Relaxed surfaces of ZrGe2 (P6222)

Miller indices refer to the conventional cell with roughly a = 5.1 Å, c = 7.0 Å. A slab's termination, or an adsorbate's site, needn't be the most stable one. Unless it was free, the lattice is the bulk crystal's, which may come from another functional.

A (10-11) slab (18 Ge and 9 Zr atoms), relaxed in r2SCAN:
27
Lattice="5.1537 0 0 2.5768 8.3726 0 0 0 26.3496" pbc="T T F"
Ge 3.84 6.506 7.878
Ge 5.202 4.313 8.171
Zr 6.441 7.153 8.804
Ge 3.772 1.53 8.896
Zr 2.619 4.096 9.352
Zr 1.244 0.798 9.959
Ge 3.944 6.438 10.335
Ge 5.183 3.222 10.559
Ge 3.856 0.03 11.279
Ge 6.406 5.64 11.251
Ge 2.573 2.384 11.866
Zr 3.856 4.784 12.532
Ge 3.888 7.654 12.602
Zr 5.128 1.616 13.175
Ge 1.311 3.952 13.748
Zr 6.432 6.821 13.818
Ge 2.573 0.849 14.483
Ge 3.856 3.203 15.07
Ge 3.829 5.965 15.098
Ge 0.029 0.01 15.791
Ge 6.52 5.168 16.015
Zr 1.244 2.435 16.391
Zr 5.196 7.51 16.997
Ge 3.772 1.703 17.454
Zr 3.864 4.453 17.546
Ge 2.625 7.292 18.179
Ge 6.416 5.1 18.472

A (10-11) slab (18 Ge and 9 Zr atoms), relaxed in r2SCAN with the first 12 atoms held:
27
Lattice="5.1537 0 0 2.5768 8.3726 0 0 0 25.6886" pbc="T T F"
Ge 3.844 3.224 10.615
Ge 3.844 6.002 10.636
Ge 5.154 0.017 11.276
Zr 1.288 2.425 11.884
Ge 6.464 5.222 11.874
Zr 5.154 7.61 12.514
Zr 3.865 4.422 13.143
Ge 3.887 1.625 13.154
Ge 2.577 6.83 13.751
Ge 1.267 0.845 14.391
Ge 1.267 3.623 14.412
Ge 5.154 6.01 15.052
Ge 2.479 2.324 7.752
Zr 3.856 4.802 8.212
Ge 3.748 7.506 8.259
Zr 5.121 1.629 8.769
Ge 6.401 4.11 9.054
Zr 6.396 6.805 9.414
Ge 2.561 0.825 9.898
Ge 3.884 2.845 15.52
Zr 3.81 0.064 15.625
Zr 2.553 5.21 16.333
Ge 3.92 7.621 16.79
Zr 1.303 1.972 16.926
Ge 5.123 4.566 17.412
Ge 3.863 2.342 18.015
Ge 7.268 8.194 18.313

A (10-10) slab (36 Ge and 18 Zr atoms), relaxed in r2SCAN:
54
Lattice="7.0838 0 0 0 10.3073 0 0 0 28.3896" pbc="T T F"
Zr 4.724 7.744 7.713
Ge 2.216 6.75 8.126
Ge 0.141 8.735 8.147
Ge 2.781 1.487 8.806
Ge 6.641 3.687 8.839
Ge 4.637 5.288 8.954
Ge 4.798 10.209 8.958
Zr 0.06 1.146 9.677
Zr 2.309 4.023 9.681
Zr 7.051 6.392 9.736
Zr 2.403 9.079 9.735
Ge 4.714 2.577 10.601
Ge 4.722 7.732 10.577
Ge 2.363 6.539 11.21
Ge 7.077 8.941 11.19
Ge 2.268 1.278 11.336
Ge 0.111 3.872 11.353
Zr 4.74 0.02 11.916
Zr 4.711 5.142 11.919
Ge 7.058 1.315 12.663
Ge 2.404 3.85 12.68
Ge 7.083 6.477 12.699
Ge 2.361 8.983 12.679
Ge 4.735 7.716 13.448
Ge 4.715 2.593 13.491
Zr 2.352 1.288 14.195
Zr 0.018 3.851 14.177
Zr 2.351 6.442 14.195
Zr 0.018 9.033 14.213
Ge 4.735 5.169 14.941
Ge 4.715 10.291 14.898
Ge 7.058 1.262 15.726
Ge 2.361 3.901 15.711
Ge 7.083 6.407 15.691
Ge 2.404 9.035 15.71
Zr 4.74 2.556 16.474
Zr 4.711 7.742 16.471
Ge 0.111 9.013 17.037
Ge 2.268 1.298 17.054
Ge 7.077 3.944 17.2
Ge 2.363 6.346 17.18
Ge 4.714 0 17.788
Ge 4.722 5.152 17.812
Zr 0.06 1.431 18.713
Zr 2.403 3.805 18.655
Zr 7.051 6.492 18.653
Zr 2.309 8.861 18.709
Ge 4.798 2.675 19.432
Ge 4.637 7.596 19.436
Ge 2.781 1.09 19.583
Ge 6.641 9.197 19.55
Ge 0.141 4.149 20.242
Ge 2.216 6.134 20.263
Zr 4.724 5.14 20.677

A (0001) slab (12 Ge and 6 Zr atoms), relaxed in r2SCAN:
18
Lattice="5.1537 0 0 -2.5768 4.4632 0 0 0 26.8063" pbc="T T F"
Ge 3.82 0.599 7.575
Zr 1.288 2.232 7.56
Ge -1.243 3.864 7.575
Zr -1.288 2.232 9.84
Ge 1.244 0.733 9.879
Ge 1.333 3.73 9.879
Zr 2.577 0 12.214
Ge -0.006 1.457 12.232
Ge 2.582 3.006 12.232
Ge 3.894 0.733 14.574
Zr 1.288 2.232 14.592
Ge -1.318 3.73 14.574
Ge 1.257 0.711 16.927
Ge 1.32 3.752 16.927
Zr -1.288 2.232 16.967
Zr 2.577 0 19.246
Ge 0.148 1.455 19.231
Ge 2.428 3.009 19.231

A (11-21) slab (30 Ge and 15 Zr atoms), relaxed in r2SCAN:
45
Lattice="8.7601 0 0 4.2122 7.681 0 0 0 25.5342" pbc="T T F"
Ge 8.379 5.82 7.525
Zr 9.87 3.29 7.74
Ge 1.421 0.573 7.822
Ge 7.756 1.404 7.818
Ge 4.833 5.905 7.873
Zr 6.583 3.834 7.988
Zr 5.276 0.517 8.388
Ge 3.852 3.026 8.423
Ge 10.968 5.674 8.381
Zr 6.915 6.634 9.927
Ge 8.401 4.163 10.028
Ge 1.254 1.531 10.191
Zr 12.23 7.237 10.219
Ge 6.579 2.123 10.293
Ge 4.973 4.643 10.288
Ge 3.848 1.419 10.661
Zr 2.332 3.944 10.754
Ge 9.574 6.505 10.797
Ge 6.898 4.935 12.31
Zr 8.378 2.358 12.381
Ge 5.35 7.459 12.375
Ge 6.534 0.301 12.767
Zr 4.983 2.92 12.767
Ge 3.43 5.545 12.767
Ge 2.297 2.211 13.225
Ge 9.588 4.781 13.159
Zr 8.057 7.355 13.153
Ge 8.393 0.619 14.737
Zr 5.361 5.737 14.78
Ge 6.846 3.194 14.873
Ge 4.916 1.138 15.241
Ge 3.478 3.758 15.246
Ge 7.995 5.522 15.343
Zr 10.687 6.323 15.315
Ge 2.251 0.521 15.506
Zr 9.559 3.012 15.607
Zr 6.95 1.508 17.147
Ge 5.435 3.964 17.111
Ge 3.904 6.678 17.153
Zr 3.413 1.957 17.546
Ge 11.198 4.487 17.662
Ge 8.755 4.916 17.712
Ge 9.192 7.441 17.716
Zr 6.522 6.494 17.794
Ge 0.808 1.337 18.009
